Relaxed structures from a DFT study of interstitial La at the 90° Shockley partial in Si (Fd-3m)

They can include metastable forms and reference structures, such as a clean host or a free molecule. Learned potentials proposed many of the starting structures, and made any amorphous part.

The defect in the dipole's cell (LaSi576, charge -1), relaxed in r2SCAN:
577
Lattice="18.8602 -18.9094 0.0129 21.0645 18.9094 -0.0214 0 0 15.3992" pbc="T T T"
Si 19.648 -16.153 0.022
Si 21.835 -15.35 0.022
Si 15.069 -13.004 0.014
Si 21.739 -12.994 0.016
Si 17.289 -12.213 0.018
Si 23.924 -12.163 0.015
Si 10.554 -9.854 0.019
Si 17.25 -9.849 0.015
Si 23.892 -9.821 0.011
Si 19.473 -9.067 0.014
Si 19.492 -6.71 0.015
Si 26.112 -6.694 0.005
Si 8.262 -5.882 0.01
Si 15.06 -5.902 0.008
Si 21.714 -5.924 0.012
Si 28.329 -5.923 0.028
Si 21.802 -3.572 0.013
Si 8.19 -3.509 0
Si 15.158 -3.539 0.007
Si 3.684 -2.759 0.023
Si 17.423 -2.764 0.007
Si 24.032 -2.796 0.007
Si 17.73 -0.418 0.014
Si 1.1 0.395 0.038
Si 19.961 0.392 -0.004
Si 20.27 2.737 0.007
Si 34.006 2.707 0.031
Si 7.347 2.791 0.004
Si 13.752 2.89 0.019
Si 22.515 3.541 0.005
Si 29.356 3.495 0.023
Si 36.224 3.54 0.005
Si 15.962 3.601 0.008
Si 16.022 5.938 0.011
Si 22.629 5.898 0.002
Si 29.378 5.874 -0.004
Si 18.234 6.705 0.004
Si 24.87 6.678 0.002
Si 31.631 6.657 0.001
Si 24.902 9.044 0.001
Si 11.641 9.068 -0.007
Si 18.252 9.051 0.007
Si 13.844 9.837 0.025
Si 20.461 9.845 0
Si 27.134 9.835 0.01
Si 20.425 12.2 0
Si 27.108 12.209 0.001
Si 16.016 12.936 -0.008
Si 22.634 12.992 -0.003
Si 22.541 15.351 -0.003
Si 18.103 16.136 -0.008
Si 28.379 -3.572 0.059
Si 3.362 -0.399 0.087
Si 7.636 0.428 0.074
Si 13.814 12.174 0.057
Si 30.582 -2.757 0.18
Si 13.349 0.608 0.263
Si 31.397 -0.672 1.139
Si 11.139 0.617 1.259
Si 11.718 -3.429 1.808
Si 10.586 2.869 1.762
Si 16.327 -16.151 1.944
Si 18.528 -15.352 1.947
Si 18.421 -12.996 1.941
Si 25.028 -12.959 1.925
Si 13.9 -12.258 1.939
Si 20.628 -12.206 1.939
Si 13.889 -9.867 1.931
Si 20.585 -9.853 1.936
Si 27.184 -9.815 1.91
Si 16.124 -9.07 1.941
Si 22.792 -9.053 1.937
Si 29.403 -9.088 1.93
Si 9.434 -9.036 1.944
Si 29.396 -6.766 1.939
Si 16.151 -6.697 1.943
Si 22.807 -6.706 1.936
Si 9.436 -6.636 1.93
Si 18.391 -5.919 1.94
Si 25.022 -5.926 1.931
Si 11.683 -5.826 1.87
Si 18.491 -3.56 1.943
Si 25.092 -3.579 1.937
Si 20.731 -2.766 1.935
Si 14.048 -2.707 1.91
Si 33.565 -0.64 1.876
Si 27.577 -0.466 1.921
Si 21.003 -0.419 1.922
Si 23.252 0.391 1.887
Si 37.71 0.397 1.912
Si 16.976 2.749 1.936
Si 23.624 2.728 1.913
Si 4.084 2.759 1.937
Si 32.743 3.384 1.945
Si 19.201 3.541 1.931
Si 25.919 3.482 1.916
Si 6.235 3.608 1.908
Si 12.721 3.729 1.923
Si 32.727 5.802 1.93
Si 19.307 5.895 1.928
Si 26.003 5.861 1.908
Si 12.74 6.037 1.932
Si 28.254 6.633 1.949
Si 14.955 6.741 1.934
Si 21.53 6.694 1.925
Si 8.346 6.771 1.865
Si 28.276 9.033 1.93
Si 14.952 9.071 1.945
Si 21.562 9.053 1.926
Si 17.156 9.843 1.931
Si 23.786 9.845 1.922
Si 17.117 12.185 1.932
Si 23.759 12.209 1.924
Si 19.309 12.986 1.925
Si 25.982 13.01 1.925
Si 19.211 15.338 1.919
Si 21.398 16.14 1.919
Si 21.085 18.499 1.925
Si 31.588 -5.985 2.022
Si 4.838 -3.534 1.951
Si 33.793 -2.959 1.974
Si 27.307 -2.812 1.974
Si 7.062 -2.706 1.959
Si 14.529 -0.38 2.007
Si 4.49 0.413 2.006
Si 16.74 0.396 1.958
Si 30.411 2.623 2.031
Si 31.57 -3.643 2.106
Si 6.802 -0.339 2.111
Si 29.82 0.289 2.538
Si 11.239 -0.345 3.464
Si 9.477 3.685 3.697
Si 26.081 -9.073 3.843
Si 12.773 -9.034 3.847
Si 12.787 -6.638 3.825
Si 10.66 -2.65 3.755
Si 24.258 -0.421 3.822
Si 36.648 -0.415 3.836
Si 26.471 0.374 3.793
Si 34.379 0.361 3.828
Si 20.276 2.738 3.85
Si 13.695 2.779 3.829
Si 22.523 3.538 3.836
Si 36.225 3.535 3.843
Si 22.637 5.899 3.841
Si 9.454 6.009 3.767
Si 24.882 6.68 3.831
Si 24.917 9.056 3.838
Si 27.153 9.86 3.846
Si 20.415 12.191 3.85
Si 27.15 12.251 3.842
Si 22.622 12.983 3.846
Si 22.521 15.34 3.844
Si 19.651 -16.151 3.873
Si 21.837 -15.347 3.873
Si 15.068 -13.012 3.861
Si 21.734 -12.997 3.865
Si 17.29 -12.219 3.864
Si 23.926 -12.198 3.86
Si 10.548 -9.87 3.862
Si 17.254 -9.856 3.861
Si 23.881 -9.856 3.859
Si 19.476 -9.07 3.86
Si 19.498 -6.713 3.859
Si 26.074 -6.746 3.856
Si 28.291 -6.042 3.86
Si 15.041 -5.878 3.865
Si 21.719 -5.917 3.858
Si 8.323 -5.804 3.864
Si 28.303 -3.734 3.882
Si 34.845 -3.654 3.922
Si 21.811 -3.565 3.854
Si 15.114 -3.503 3.871
Si 8.315 -3.39 3.856
Si 3.657 -2.766 3.865
Si 17.398 -2.752 3.867
Si 24.031 -2.771 3.853
Si 3.339 -0.406 3.872
Si 17.701 -0.404 3.921
Si 1.104 0.399 3.852
Si 13.435 0.421 3.9
Si 19.956 0.391 3.871
Si 26.985 2.691 3.876
Si 34.004 2.712 3.851
Si 7.304 2.893 3.859
Si 15.912 3.55 3.856
Si 29.366 5.822 3.898
Si 16 5.903 3.857
Si 31.61 6.64 3.856
Si 18.217 6.683 3.852
Si 11.648 6.773 3.853
Si 18.242 9.033 3.853
Si 11.637 9.094 3.861
Si 13.855 9.821 3.879
Si 20.45 9.835 3.85
Si 13.836 12.145 3.91
Si 16.03 12.924 3.884
Si 18.123 16.136 3.858
Si 30.436 -2.864 4.05
Si 29.311 3.42 3.96
Si 7.716 0.603 4.125
Si 29.816 -0.65 4.694
Si 9.917 0.607 5.127
Si 27.592 -0.622 5.573
Si 10.455 2.852 5.63
Si 11.708 -3.439 5.74
Si 8.359 6.747 5.717
Si 16.311 -16.158 5.797
Si 18.517 -15.36 5.798
Si 18.414 -13.003 5.793
Si 25.025 -12.947 5.798
Si 13.938 -12.212 5.785
Si 20.622 -12.214 5.791
Si 20.576 -9.86 5.789
Si 13.907 -9.838 5.771
Si 27.189 -9.83 5.763
Si 16.139 -9.058 5.783
Si 22.783 -9.068 5.783
Si 29.395 -9.068 5.797
Si 9.428 -9.047 5.786
Si 16.164 -6.693 5.779
Si 22.79 -6.724 5.785
Si 29.386 -6.746 5.805
Si 9.434 -6.647 5.785
Si 24.999 -5.954 5.78
Si 31.594 -6.009 5.848
Si 18.402 -5.917 5.782
Si 11.677 -5.835 5.763
Si 18.504 -3.561 5.78
Si 25.04 -3.622 5.785
Si 4.822 -3.549 5.779
Si 27.246 -2.913 5.782
Si 20.745 -2.762 5.778
Si 33.699 -2.814 5.8
Si 7.032 -2.709 5.771
Si 14.01 -2.701 5.82
Si 33.423 -0.451 5.773
Si 21.024 -0.415 5.779
Si 4.329 0.406 5.822
Si 16.578 0.404 5.846
Si 23.244 0.404 5.753
Si 37.744 0.397 5.75
Si 16.963 2.744 5.784
Si 23.593 2.746 5.77
Si 4.088 2.769 5.784
Si 19.197 3.534 5.773
Si 25.857 3.535 5.766
Si 32.857 3.51 5.796
Si 6.244 3.628 5.802
Si 12.669 3.582 5.756
Si 12.71 5.928 5.764
Si 19.304 5.893 5.775
Si 25.975 5.896 5.768
Si 32.782 5.882 5.778
Si 14.923 6.692 5.784
Si 21.531 6.685 5.768
Si 28.228 6.669 5.788
Si 14.94 9.032 5.799
Si 21.561 9.044 5.771
Si 28.26 9.051 5.775
Si 17.152 9.801 5.787
Si 23.786 9.832 5.765
Si 17.129 12.139 5.794
Si 23.755 12.196 5.766
Si 19.311 12.978 5.779
Si 25.973 12.997 5.763
Si 19.227 15.335 5.782
Si 21.414 16.14 5.778
Si 21.136 18.506 5.769
Si 31.566 -3.688 5.906
Si 6.536 -0.374 5.882
Si 14.262 -0.34 5.948
Si 30.63 2.682 5.873
Si 31.241 0.381 6.199
Si 9.82 -0.372 7.312
Si 26.628 0.354 7.514
Si 10.411 -2.68 7.597
Si 24.351 -0.414 7.63
Si 26.998 2.7 7.649
Si 9.472 3.675 7.59
Si 9.445 5.997 7.644
Si 19.657 -16.153 7.721
Si 21.842 -15.35 7.721
Si 15.069 -13.004 7.716
Si 21.742 -12.994 7.716
Si 17.29 -12.211 7.719
Si 23.925 -12.163 7.714
Si 10.546 -9.865 7.714
Si 17.251 -9.847 7.714
Si 23.892 -9.823 7.71
Si 12.779 -9.056 7.697
Si 19.475 -9.062 7.713
Si 26.099 -9.04 7.688
Si 12.807 -6.673 7.675
Si 19.495 -6.704 7.713
Si 26.11 -6.7 7.702
Si 8.261 -5.88 7.707
Si 15.057 -5.903 7.706
Si 21.718 -5.912 7.71
Si 28.325 -5.934 7.724
Si 21.809 -3.556 7.71
Si 28.363 -3.588 7.731
Si 34.805 -3.638 7.704
Si 8.189 -3.507 7.699
Si 15.156 -3.539 7.706
Si 3.688 -2.761 7.723
Si 17.422 -2.764 7.706
Si 24.034 -2.759 7.7
Si 17.726 -0.416 7.711
Si 36.725 -0.418 7.683
Si 1.121 0.397 7.742
Si 19.955 0.393 7.689
Si 34.504 0.357 7.667
Si 20.263 2.739 7.703
Si 34.016 2.699 7.724
Si 7.347 2.789 7.704
Si 13.753 2.891 7.719
Si 29.309 3.442 7.715
Si 22.507 3.543 7.696
Si 36.229 3.541 7.71
Si 15.963 3.601 7.708
Si 29.355 5.838 7.699
Si 16.022 5.938 7.712
Si 22.623 5.9 7.698
Si 31.604 6.644 7.698
Si 11.651 6.738 7.685
Si 18.237 6.7 7.707
Si 24.862 6.683 7.694
Si 18.255 9.044 7.713
Si 24.897 9.049 7.697
Si 11.642 9.06 7.693
Si 13.851 9.817 7.727
Si 20.463 9.84 7.7
Si 27.126 9.845 7.695
Si 20.429 12.195 7.702
Si 27.104 12.215 7.693
Si 16.019 12.935 7.701
Si 22.637 12.987 7.697
Si 22.546 15.346 7.7
Si 18.105 16.127 7.699
Si 3.375 -0.4 7.787
Si 7.636 0.426 7.773
Si 13.825 12.148 7.759
Si 30.581 -2.851 7.857
Si 13.35 0.608 7.964
Si 31.129 -0.604 8.362
Si 11.139 0.617 8.959
Si 33.322 -0.591 9.445
Si 11.718 -3.426 9.507
Si 27.494 -0.438 9.502
Si 10.586 2.869 9.463
Si 16.342 -16.154 9.64
Si 18.538 -15.35 9.643
Si 18.425 -12.995 9.639
Si 25.027 -12.961 9.625
Si 13.894 -12.261 9.638
Si 20.631 -12.204 9.638
Si 13.887 -9.869 9.629
Si 20.588 -9.849 9.634
Si 27.182 -9.821 9.609
Si 16.123 -9.07 9.64
Si 29.4 -9.098 9.629
Si 9.43 -9.033 9.637
Si 22.794 -9.049 9.636
Si 29.389 -6.778 9.633
Si 16.152 -6.696 9.642
Si 22.809 -6.701 9.633
Si 9.435 -6.633 9.628
Si 18.393 -5.916 9.639
Si 25.022 -5.917 9.625
Si 11.683 -5.823 9.568
Si 18.494 -3.555 9.643
Si 25.096 -3.567 9.622
Si 33.738 -2.89 9.644
Si 20.736 -2.759 9.633
Si 27.308 -2.793 9.645
Si 14.05 -2.705 9.61
Si 21.005 -0.408 9.615
Si 23.256 0.395 9.563
Si 37.741 0.398 9.614
Si 16.976 2.749 9.639
Si 23.608 2.738 9.613
Si 4.085 2.758 9.638
Si 32.723 3.373 9.634
Si 19.203 3.537 9.634
Si 25.893 3.505 9.595
Si 6.235 3.606 9.608
Si 12.722 3.728 9.624
Si 32.719 5.792 9.616
Si 19.308 5.891 9.632
Si 25.985 5.879 9.61
Si 12.741 6.037 9.634
Si 14.957 6.739 9.639
Si 21.531 6.691 9.627
Si 28.232 6.675 9.616
Si 8.344 6.766 9.565
Si 21.563 9.051 9.628
Si 28.261 9.059 9.616
Si 17.157 9.843 9.635
Si 23.787 9.842 9.625
Si 17.117 12.187 9.638
Si 23.761 12.207 9.626
Si 19.312 12.98 9.626
Si 25.983 13.008 9.625
Si 19.215 15.329 9.621
Si 21.402 16.137 9.619
Si 21.105 18.498 9.624
Si 31.586 -6.023 9.718
Si 4.841 -3.536 9.652
Si 7.064 -2.707 9.659
Si 14.53 -0.379 9.709
Si 4.496 0.412 9.709
Si 16.744 0.396 9.662
Si 30.363 2.648 9.689
Si 14.954 9.069 9.654
Si 31.568 -3.704 9.775
Si 6.805 -0.34 9.812
Si 29.659 0.359 9.859
Si 11.239 -0.344 11.165
Si 26.445 0.397 11.414
Si 9.477 3.685 11.398
Si 26.082 -9.069 11.54
Si 12.776 -9.026 11.544
Si 26.074 -6.741 11.549
Si 12.788 -6.631 11.523
Si 24.04 -2.766 11.547
Si 10.66 -2.65 11.456
Si 24.242 -0.412 11.514
Si 36.622 -0.427 11.487
Si 34.313 0.314 11.453
Si 33.991 2.68 11.526
Si 13.695 2.78 11.53
Si 22.524 3.537 11.545
Si 36.22 3.518 11.526
Si 22.636 5.899 11.548
Si 9.455 6.01 11.467
Si 24.879 6.683 11.54
Si 31.614 6.654 11.542
Si 24.917 9.059 11.545
Si 27.152 9.866 11.548
Si 27.15 12.255 11.546
Si 22.624 12.982 11.548
Si 22.524 15.338 11.545
Si 18.118 16.136 11.546
Si 19.653 -16.152 11.572
Si 21.838 -15.346 11.573
Si 15.068 -13.022 11.553
Si 21.735 -12.996 11.564
Si 17.288 -12.221 11.56
Si 23.927 -12.197 11.559
Si 10.55 -9.859 11.557
Si 17.254 -9.857 11.559
Si 23.882 -9.854 11.557
Si 19.477 -9.069 11.559
Si 19.5 -6.711 11.558
Si 28.291 -6.035 11.551
Si 15.044 -5.875 11.565
Si 21.721 -5.914 11.557
Si 8.325 -5.803 11.564
Si 28.309 -3.725 11.551
Si 21.817 -3.561 11.554
Si 34.814 -3.604 11.592
Si 15.116 -3.501 11.572
Si 8.315 -3.389 11.557
Si 3.66 -2.768 11.567
Si 17.401 -2.751 11.569
Si 3.344 -0.408 11.575
Si 17.709 -0.404 11.626
Si 1.111 0.399 11.554
Si 13.435 0.422 11.602
Si 19.969 0.389 11.576
Si 20.278 2.737 11.558
Si 26.973 2.72 11.551
Si 7.304 2.893 11.56
Si 15.913 3.549 11.56
Si 29.273 3.54 11.567
Si 16.001 5.903 11.562
Si 29.343 5.905 11.559
Si 18.218 6.681 11.554
Si 11.648 6.776 11.555
Si 18.243 9.032 11.554
Si 11.637 9.097 11.563
Si 13.853 9.829 11.586
Si 20.452 9.833 11.553
Si 13.83 12.157 11.622
Si 20.417 12.189 11.552
Si 16.016 12.961 11.571
Si 30.455 -2.87 11.693
Si 7.715 0.603 11.828
Si 29.839 -0.614 11.987
Si 31.547 0.785 12.589
Si 9.917 0.608 12.829
Si 27.519 -0.673 13.166
Si 10.455 2.853 13.33
Si 11.709 -3.437 13.44
Si 37.717 0.392 13.416
Si 30.692 2.855 13.353
Si 8.359 6.752 13.417
Si 16.303 -16.162 13.484
Si 18.51 -15.364 13.496
Si 18.411 -13.006 13.491
Si 25.026 -12.944 13.498
Si 13.961 -12.19 13.477
Si 20.619 -12.216 13.49
Si 20.575 -9.863 13.488
Si 13.917 -9.822 13.468
Si 27.19 -9.823 13.462
Si 22.782 -9.071 13.482
Si 29.395 -9.056 13.496
Si 9.434 -9.044 13.487
Si 16.148 -9.049 13.482
Si 16.168 -6.687 13.48
Si 22.788 -6.728 13.484
Si 29.384 -6.73 13.502
Si 9.436 -6.645 13.486
Si 24.998 -5.961 13.478
Si 18.406 -5.915 13.483
Si 11.679 -5.833 13.464
Si 4.823 -3.551 13.482
Si 18.508 -3.561 13.482
Si 25.043 -3.631 13.479
Si 27.261 -2.951 13.479
Si 20.749 -2.765 13.48
Si 33.685 -2.788 13.494
Si 7.032 -2.709 13.472
Si 14.011 -2.7 13.521
Si 21.036 -0.419 13.49
Si 33.382 -0.428 13.475
Si 4.328 0.406 13.525
Si 16.582 0.403 13.549
Si 23.26 0.403 13.463
Si 16.965 2.742 13.487
Si 23.6 2.744 13.481
Si 4.087 2.771 13.485
Si 19.199 3.533 13.479
Si 25.867 3.528 13.463
Si 6.243 3.63 13.503
Si 12.668 3.583 13.457
Si 32.933 3.57 13.471
Si 12.709 5.93 13.464
Si 19.306 5.892 13.479
Si 25.979 5.893 13.475
Si 32.807 5.927 13.47
Si 14.922 6.697 13.486
Si 21.532 6.685 13.474
Si 28.224 6.682 13.483
Si 14.937 9.038 13.503
Si 21.563 9.045 13.475
Si 28.264 9.063 13.481
Si 17.147 9.812 13.479
Si 23.787 9.832 13.472
Si 17.12 12.154 13.477
Si 23.755 12.197 13.47
Si 19.307 12.982 13.476
Si 25.975 12.994 13.47
Si 19.22 15.338 13.473
Si 21.408 16.143 13.472
Si 21.118 18.507 13.458
Si 31.58 -5.96 13.551
Si 31.544 -3.622 13.613
Si 6.535 -0.374 13.585
Si 14.264 -0.339 13.649
La 29.565 0.539 14.908
Si 9.82 -0.372 15.013
Si 10.412 -2.681 15.298
Si 26.582 0.297 15.272
Si 27.012 2.68 15.35
Si 9.472 3.677 15.289
Si 9.445 6.001 15.343
Si 12.786 -9.051 15.398
Si 26.1 -9.036 15.388
Si 12.809 -6.669 15.376
Si 34.809 -3.64 15.387
Si 24.319 -0.456 15.362
Si 36.705 -0.408 15.356
Si 34.475 0.37 15.371
Si 11.65 6.744 15.384
